Relaxed surfaces of Pt2Fe2Pd5 (Cm)

Miller indices refer to the conventional cell with roughly a = 11.9 Å, b = 3.9 Å, c = 8.1 Å, beta = 136.6°. A slab's termination, or an adsorbate's site, needn't be the most stable one. Unless it was free, the lattice is the bulk crystal's, which may come from another functional.

A (310) slab (10 Fe, 25 Pd and 10 Pt atoms, net moment 47.5 μB), relaxed in r2SCAN with the first 9 atoms held:
45
Lattice="8.1465 0 0 3.8534 7.1913 0 0 0 23.3948" pbc="T T F"
Fe 3.86 0.741 11.642
Pd 3.656 5.462 11.618
Pd 6.5 0.562 11.669
Pt 2.439 3.055 11.712
Pd 5.144 3.065 11.692
Pd 7.87 3.066 11.704
Pt 6.531 5.571 11.748
Pd 1.208 0.663 11.776
Fe 9.142 5.367 11.754
Pd 5.425 0.018 7.21
Pt 8.128 0.018 7.233
Pd 9.429 2.419 7.213
Pd 7.895 4.711 7.21
Pd 6.546 7.168 7.225
Pt 4.17 2.58 7.284
Pd 2.632 4.827 7.26
Fe 5.276 4.9 7.295
Fe 6.765 2.315 7.373
Fe 10.569 6.409 9.344
Pd 6.512 3.939 9.395
Pd 5.056 6.236 9.447
Pd 2.589 1.526 9.486
Pt 5.298 1.516 9.476
Pd 8.01 1.534 9.476
Fe 3.833 3.831 9.508
Pt 9.403 4.044 9.501
Pd 7.914 6.322 9.539
Pd 8.949 6.993 13.844
Pd 3.628 2.087 13.905
Fe 9.168 2.28 13.905
Pd 5.006 4.598 13.913
Pd 10.427 4.59 13.925
Pd 6.511 2.195 13.986
Pt 7.728 4.599 13.959
Pt 11.827 7.087 13.967
Fe 6.284 6.89 14.05
Fe 6.219 3.791 16.028
Fe 7.711 1.217 16.108
Pd 2.24 1.317 16.131
Pt 5.138 1.423 16.171
Pd 8.851 3.578 16.157
Pd 3.608 3.702 16.198
Pt 4.898 6.109 16.179
Pd 7.594 6.157 16.191
Pd 10.32 6.16 16.165

A (31-3) slab (10 Fe, 25 Pd and 10 Pt atoms, net moment 47.1 μB), relaxed in r2SCAN with the first 9 atoms held:
45
Lattice="8.1465 0 0 -3.8742 7.2037 0 0 0 23.4502" pbc="T T F"
Pd -0.229 1.728 11.611
Pd 2.625 1.665 11.744
Pt -1.435 4.125 11.716
Pd 1.27 4.147 11.718
Pd 3.996 4.136 11.724
Fe -0.024 6.456 11.652
Pd 2.637 6.617 11.692
Fe 5.277 1.819 11.768
Pt -2.635 6.535 11.84
Pd 5.419 0.035 7.241
Pd 4.027 2.49 7.229
Pd 0.279 4.676 7.246
Pd 5.545 4.789 7.227
Pt 4.236 7.187 7.247
Pd 2.685 0.051 7.269
Fe 1.39 2.287 7.327
Pt -1.192 2.395 7.369
Fe 2.912 4.9 7.403
Fe 6.697 0.776 9.378
Pd 2.616 3.26 9.394
Pd 1.205 0.938 9.475
Pd 5.474 3.199 9.518
Fe -0.049 3.375 9.528
Pd -1.294 5.678 9.507
Pt 1.413 5.664 9.471
Pd 4.129 5.687 9.51
Pt 4.082 0.87 9.602
Pd 5.084 0.187 13.851
Pd 7.932 0.156 13.943
Pd 1.151 2.581 13.913
Pd 6.559 2.608 13.922
Pd -0.228 5.085 13.924
Pt 3.869 2.582 13.969
Pt 2.647 4.996 14.027
Fe 5.257 4.952 13.992
Fe 2.445 0.272 14.064
Fe 2.391 3.359 16.029
Fe 3.993 5.889 16.02
Pt 1.089 1.031 16.181
Pd 3.774 1.026 16.199
Pd 6.524 1.012 16.166
Pt -0.193 3.434 16.175
Pd 5.098 3.526 16.195
Pd -1.552 5.842 16.171
Pd 1.297 5.768 16.208

A (001) slab (4 Fe, 10 Pd and 4 Pt atoms, net moment 18.8 μB), relaxed in r2SCAN with the first 6 atoms held:
18
Lattice="3.9378 0 0 1.9689 5.9378 0 0 0 23.6149" pbc="T T F"
Pd 3.938 2.047 10.756
Pd 1.969 3.91 10.782
Pd 3.938 5.931 10.865
Pd 3.938 0.004 12.75
Pd 1.969 2.029 12.828
Pt 3.938 3.898 12.884
Pd 3.938 5.87 7.134
Pd 3.938 2.012 7.215
Pt 1.969 3.848 7.377
Pt 3.938 0.025 8.993
Fe 1.969 1.833 8.964
Fe 3.938 4.051 9
Pt 1.969 0.015 14.632
Fe 3.938 1.885 14.61
Fe 1.969 4.088 14.619
Pd 1.969 2.063 16.312
Pd 3.938 3.91 16.341
Pd 3.938 0.019 16.466

A (10-1) slab (6 Fe, 15 Pd and 6 Pt atoms, net moment 28.1 μB), relaxed in r2SCAN with the first 9 atoms held:
27
Lattice="3.9378 0 0 0 8.1794 0 0 0 25.2045" pbc="T T F"
Pd 1.969 4.063 11.213
Fe 1.969 1.36 11.305
Pd 1.969 6.892 11.252
Pd 0 2.69 12.472
Pt 0 0.008 12.6
Pt 0 5.497 12.75
Fe 1.969 6.803 13.879
Pd 1.969 1.27 13.959
Pd 1.969 4.098 13.992
Pd 0 0.252 7.229
Pd 0 3.02 7.241
Fe 0 5.754 7.458
Pt 1.969 4.39 8.386
Pd 1.969 7.067 8.422
Pt 1.969 1.664 8.673
Fe 0 2.948 9.784
Pd 0 0.26 9.937
Pd 0 5.56 9.923
Pd 0 2.601 15.286
Pd 0 7.909 15.267
Fe 0 5.219 15.394
Pd 1.969 6.531 16.546
Pt 1.969 1.126 16.815
Pt 1.969 3.811 16.794
Fe 0 2.414 17.753
Pd 0 5.158 17.946
Pd 0 7.922 17.983

A (310) slab (8 Fe, 20 Pd and 8 Pt atoms, net moment 35.8 μB), relaxed in RPBE with the first 18 atoms held:
36
Lattice="8.2889 0 0 4.0076 7.2815 0 0 0 21.2479" pbc="T T F"
Pd 6.735 2.273 5.912
Pd 3.794 2.181 5.983
Pt 8.072 4.718 5.983
Pd 10.796 4.747 5.965
Pd 5.301 4.767 5.956
Pd 9.312 7.132 6.016
Pt 12.247 7.228 5.957
Fe 9.397 2.346 6.098
Fe 6.623 7.082 6.066
Pd 1.309 0.713 8.163
Pt 2.589 3.135 8.229
Pd 8.123 3.151 8.231
Fe 9.438 5.493 8.199
Pt 6.776 5.666 8.19
Pd 6.703 0.624 8.267
Fe 4.008 0.768 8.281
Pd 5.337 3.137 8.25
Pd 3.861 5.567 8.312
Pd 8.164 6.414 10.438
Pt 5.449 1.548 10.497
Pd 2.694 1.577 10.482
Pd 8.203 1.571 10.506
Fe 4.017 3.945 10.518
Pt 9.649 4.093 10.47
Pd 5.288 6.356 10.504
Pd 6.724 3.991 10.56
Fe 10.864 6.478 10.609
Fe 6.874 2.326 12.629
Fe 5.348 4.874 12.626
Pt 4.228 2.53 12.731
Pt 12.256 7.262 12.743
Pd 9.597 2.416 12.813
Pd 8.074 4.753 12.797
Pd 2.705 4.855 12.767
Pd 6.72 7.234 12.786
Pd 9.517 7.274 12.802

A (310) slab with O added as an adsorbate (8 Fe, 1 O, 20 Pd and 8 Pt atoms, net moment 35.3 μB), relaxed in RPBE with the first 18 atoms held:
37
Lattice="8.2889 0 0 4.0076 7.2815 0 0 0 21.2479" pbc="T T F"
Pd 9.591 2.427 5.928
Pd 8.074 4.766 5.941
Pd 6.718 7.238 5.948
Pd 5.509 0 5.961
Pt 4.226 2.549 6.018
Pd 2.704 4.865 6.011
Pt 12.249 7.268 5.997
Fe 6.87 2.333 6.103
Fe 5.353 4.883 6.087
Pd 2.684 1.582 8.244
Pt 5.44 1.566 8.246
Pd 8.187 1.568 8.225
Pd 6.712 3.998 8.163
Pd 5.272 6.336 8.208
Fe 10.866 6.48 8.194
Fe 3.999 3.924 8.276
Pt 9.627 4.097 8.285
Pd 8.167 6.426 8.312
Pd 3.861 5.559 10.402
Pd 6.67 0.614 10.455
Fe 3.983 0.764 10.505
Pt 2.585 3.144 10.513
Pd 5.333 3.127 10.501
Pd 8.115 3.138 10.505
Pd 1.305 0.729 10.584
Fe 9.415 5.478 10.586
Pt 6.762 5.671 10.556
Pd 9.302 7.11 12.719
Pt 12.125 7.166 12.714
Pd 3.933 2.263 12.767
Pd 6.75 2.271 12.812
Fe 9.391 2.316 12.764
Pt 8.054 4.7 12.762
Pd 10.776 4.75 12.767
Pd 5.298 4.767 12.771
Fe 6.571 7.064 12.787
O 2.322 1.332 13.831

A (310) slab with O added as an adsorbate (8 Fe, 1 O, 20 Pd and 8 Pt atoms, net moment 35.5 μB), relaxed in RPBE with the first 18 atoms held:
37
Lattice="8.2889 0 0 4.0076 7.2815 0 0 0 21.2479" pbc="T T F"
Pd 6.735 2.273 5.912
Pd 3.794 2.181 5.983
Pt 8.072 4.718 5.983
Pd 10.796 4.747 5.965
Pd 5.301 4.767 5.956
Pd 9.312 7.132 6.016
Pt 12.247 7.228 5.957
Fe 9.397 2.346 6.098
Fe 6.623 7.082 6.066
Pd 1.309 0.713 8.163
Pt 2.589 3.135 8.229
Pd 8.123 3.151 8.231
Fe 9.438 5.493 8.199
Pt 6.776 5.666 8.19
Pd 6.703 0.624 8.267
Fe 4.008 0.768 8.281
Pd 5.337 3.137 8.25
Pd 3.861 5.567 8.312
Pd 8.166 6.419 10.432
Pd 2.68 1.561 10.452
Pt 5.456 1.557 10.49
Pd 8.192 1.592 10.534
Fe 4.006 3.928 10.456
Pt 9.658 4.116 10.467
Pd 6.724 3.996 10.599
Pd 5.277 6.321 10.551
Fe 10.885 6.502 10.599
Pt 4.152 2.522 12.66
Pd 2.783 4.9 12.723
Pd 2.752 0.01 12.774
Pd 5.56 0.025 12.779
Pt 8.287 0.019 12.765
Pd 1.367 2.429 12.796
Fe 6.849 2.364 12.771
Pd 8.249 4.843 12.832
Fe 5.429 4.891 12.839
O 6.625 3.882 13.882

A (310) slab with O added as an adsorbate (8 Fe, 1 O, 20 Pd and 8 Pt atoms, net moment 35.2 μB), relaxed in RPBE with the first 18 atoms held:
37
Lattice="8.2889 0 0 4.0076 7.2815 0 0 0 21.2479" pbc="T T F"
Pd 9.591 2.427 5.928
Pd 8.074 4.766 5.941
Pd 6.718 7.238 5.948
Pd 5.509 0 5.961
Pt 4.226 2.549 6.018
Pd 2.704 4.865 6.011
Pt 12.249 7.268 5.997
Fe 6.87 2.333 6.103
Fe 5.353 4.883 6.087
Pd 2.684 1.582 8.244
Pt 5.44 1.566 8.246
Pd 8.187 1.568 8.225
Pd 6.712 3.998 8.163
Pd 5.272 6.336 8.208
Fe 10.866 6.48 8.194
Fe 3.999 3.924 8.276
Pt 9.627 4.097 8.285
Pd 8.167 6.426 8.312
Pd 3.86 5.567 10.421
Pd 6.665 0.603 10.476
Fe 3.985 0.764 10.493
Pt 2.574 3.134 10.524
Pd 5.33 3.138 10.469
Pd 8.11 3.136 10.501
Pd 1.287 0.717 10.588
Fe 9.413 5.476 10.584
Pt 6.758 5.672 10.553
Pd 3.866 2.213 12.736
Fe 9.418 2.381 12.73
Pd 9.289 7.11 12.728
Pd 6.7 2.282 12.799
Pd 5.287 4.719 12.766
Pt 8.051 4.701 12.761
Pd 10.773 4.742 12.769
Fe 6.624 7.05 12.771
Pt 12.096 7.146 12.832
O 1.41 0.82 13.805

A (310) slab (8 Fe, 20 Pd and 8 Pt atoms, net moment 35.3 μB), relaxed in RPBE with the first 18 atoms held:
36
Lattice="8.2889 0 0 4.0076 7.2815 0 0 0 21.2479" pbc="T T F"
Pd 9.591 2.427 5.928
Pd 8.074 4.766 5.941
Pd 6.718 7.238 5.948
Pd 5.509 0 5.961
Pt 4.226 2.549 6.018
Pd 2.704 4.865 6.011
Pt 12.249 7.268 5.997
Fe 6.87 2.333 6.103
Fe 5.353 4.883 6.087
Pd 2.684 1.582 8.244
Pt 5.44 1.566 8.246
Pd 8.187 1.568 8.225
Pd 6.712 3.998 8.163
Pd 5.272 6.336 8.208
Fe 10.866 6.48 8.194
Fe 3.999 3.924 8.276
Pt 9.627 4.097 8.285
Pd 8.167 6.426 8.312
Pd 3.863 5.567 10.428
Pd 6.674 0.623 10.482
Pd 1.303 0.725 10.545
Fe 3.984 0.758 10.533
Pt 2.578 3.148 10.531
Pd 5.325 3.128 10.5
Pd 8.105 3.145 10.493
Pt 6.761 5.648 10.528
Fe 9.43 5.487 10.6
Fe 9.395 2.346 12.635
Fe 6.629 7.097 12.641
Pd 3.793 2.202 12.788
Pd 6.731 2.278 12.832
Pt 8.069 4.719 12.756
Pd 5.303 4.776 12.787
Pd 10.8 4.76 12.8
Pd 9.312 7.139 12.763
Pt 12.25 7.237 12.77
